Relaxed structures: P63/mmc Co(10-11) on P-6m2 NbN(10-11)

3 cells of Co(10-11) on 3 of NbN(10-11), with [01-1-1] along [1-10-1]; the film is strained by +3.9% and −2.5% in the plane and −0.8% along its normal. The learned potential PET-MAD placed the film on the substrate, for up to three pairs of terminations. DFT then relaxed up to 6 Å on each side of the interface, with the rest of the substrate held and the rest of the film rigid, and the same atoms of each slab alone.

The interface (Co42N21Nb21), relaxed in r2SCAN+rVV10:
84
Lattice="4.4221 3.8433 0 -4.4221 3.8433 0 0 0 38.4" pbc="T T F"
N -2.948 2.883 6.56
N 0 2.883 6.56
N 2.948 2.883 6.56
Nb -1.467 1.405 6.805
Nb 1.481 1.405 6.805
Nb 0.007 5.249 6.805
N 0.001 0.846 8.385
N -1.473 4.689 8.385
N 1.475 4.689 8.385
Nb -2.946 3.038 8.681
Nb 0.002 3.038 8.681
Nb 2.95 3.038 8.681
N -1.474 2.537 10.296
N 1.474 2.537 10.296
N 0 6.381 10.296
Nb 0.001 0.903 10.609
Nb -1.473 4.747 10.609
Nb 1.475 4.747 10.609
N -2.948 4.238 12.2
N 0 4.238 12.2
N 2.948 4.238 12.2
Nb -1.474 2.599 12.518
Nb 1.474 2.599 12.518
Nb 0 6.442 12.518
N -0.013 2.103 14.11
N -1.488 5.948 14.107
N 1.459 5.947 14.11
Nb -2.967 4.308 14.426
Nb -0.019 4.307 14.426
Nb 2.929 4.309 14.43
N -1.506 3.828 16.001
N 1.441 3.824 16.028
N 4.392 3.825 16.018
Nb -1.517 6.026 16.347
Nb 1.435 6.009 16.349
Nb -0.032 2.179 16.351
N -0.052 5.544 17.794
N -1.496 1.702 17.914
N 1.412 1.737 17.88
Nb -1.576 3.893 18.238
Nb 1.399 3.894 18.334
Nb 4.384 3.863 18.278
Co -1.222 1.893 19.965
Co 1.227 1.856 20.322
Co 3.259 3.086 20.399
Co -0.855 4.502 20.423
Co -3.138 3.208 20.585
Co 1.429 4.539 20.863
Co -0.2 0.69 22.007
Co -0.154 3.085 22.063
Co -0.141 5.834 22.234
Co -2.241 4.557 22.422
Co -2.165 1.992 22.605
Co 2.191 3.177 22.585
Co 0.735 1.93 24.007
Co -3.666 3.293 24.007
Co 0.756 4.505 23.999
Co -1.281 3.28 24.374
Co 3.139 4.517 24.394
Co -1.31 5.791 24.408
Co 1.705 3.247 25.918
Co -2.717 4.528 25.918
Co 1.705 5.809 25.918
Co -0.343 1.966 26.229
Co -0.343 4.528 26.229
Co -0.343 7.09 26.229
Co -1.737 3.247 27.788
Co 2.685 4.528 27.788
Co -1.737 5.809 27.788
Co 0.637 0.685 28.1
Co 0.637 3.247 28.1
Co 0.637 5.809 28.1
Co -0.757 1.966 29.658
Co 3.665 3.247 29.658
Co -0.757 4.528 29.658
Co 1.617 1.966 29.97
Co -2.805 3.247 29.97
Co 1.617 4.528 29.97
Co 0.223 0.685 31.528
Co 0.223 3.247 31.528
Co 0.223 5.809 31.528
Co -1.825 1.966 31.84
Co 2.597 3.247 31.84
Co -1.825 4.528 31.84

The strained slab of P63/mmc Co(10-11) alone (Co42), relaxed in r2SCAN+rVV10:
42
Lattice="4.4221 3.8433 0 -4.4221 3.8433 0 0 0 25.6" pbc="T T F"
Co -1.223 2.065 7.025
Co 3.199 3.346 7.025
Co -1.223 4.627 7.025
Co 1.127 2.065 7.4
Co -3.295 3.346 7.4
Co 1.127 4.627 7.4
Co -0.29 0.783 8.859
Co -0.29 3.346 8.859
Co -0.29 5.908 8.859
Co -2.327 2.065 9.257
Co 2.095 3.346 9.257
Co -2.327 4.627 9.257
Co 0.666 2.065 10.744
Co -3.756 3.346 10.744
Co 0.666 4.627 10.744
Co -1.374 3.346 11.116
Co 3.048 4.627 11.116
Co -1.374 5.908 11.116
Co 1.648 3.346 12.644
Co -2.774 4.627 12.644
Co 1.648 5.908 12.644
Co -0.399 2.065 12.956
Co -0.399 4.627 12.956
Co -0.399 7.189 12.956
Co -1.794 3.346 14.514
Co 2.628 4.627 14.514
Co -1.794 5.908 14.514
Co 0.581 0.784 14.826
Co 0.581 3.346 14.826
Co 0.581 5.908 14.826
Co -0.814 2.065 16.385
Co 3.608 3.346 16.385
Co -0.814 4.627 16.385
Co 1.561 2.065 16.696
Co -2.861 3.346 16.696
Co 1.561 4.627 16.696
Co 0.167 0.784 18.255
Co 0.166 3.346 18.255
Co 0.166 5.908 18.255
Co -1.881 2.065 18.567
Co 2.541 3.346 18.567
Co -1.881 4.627 18.567
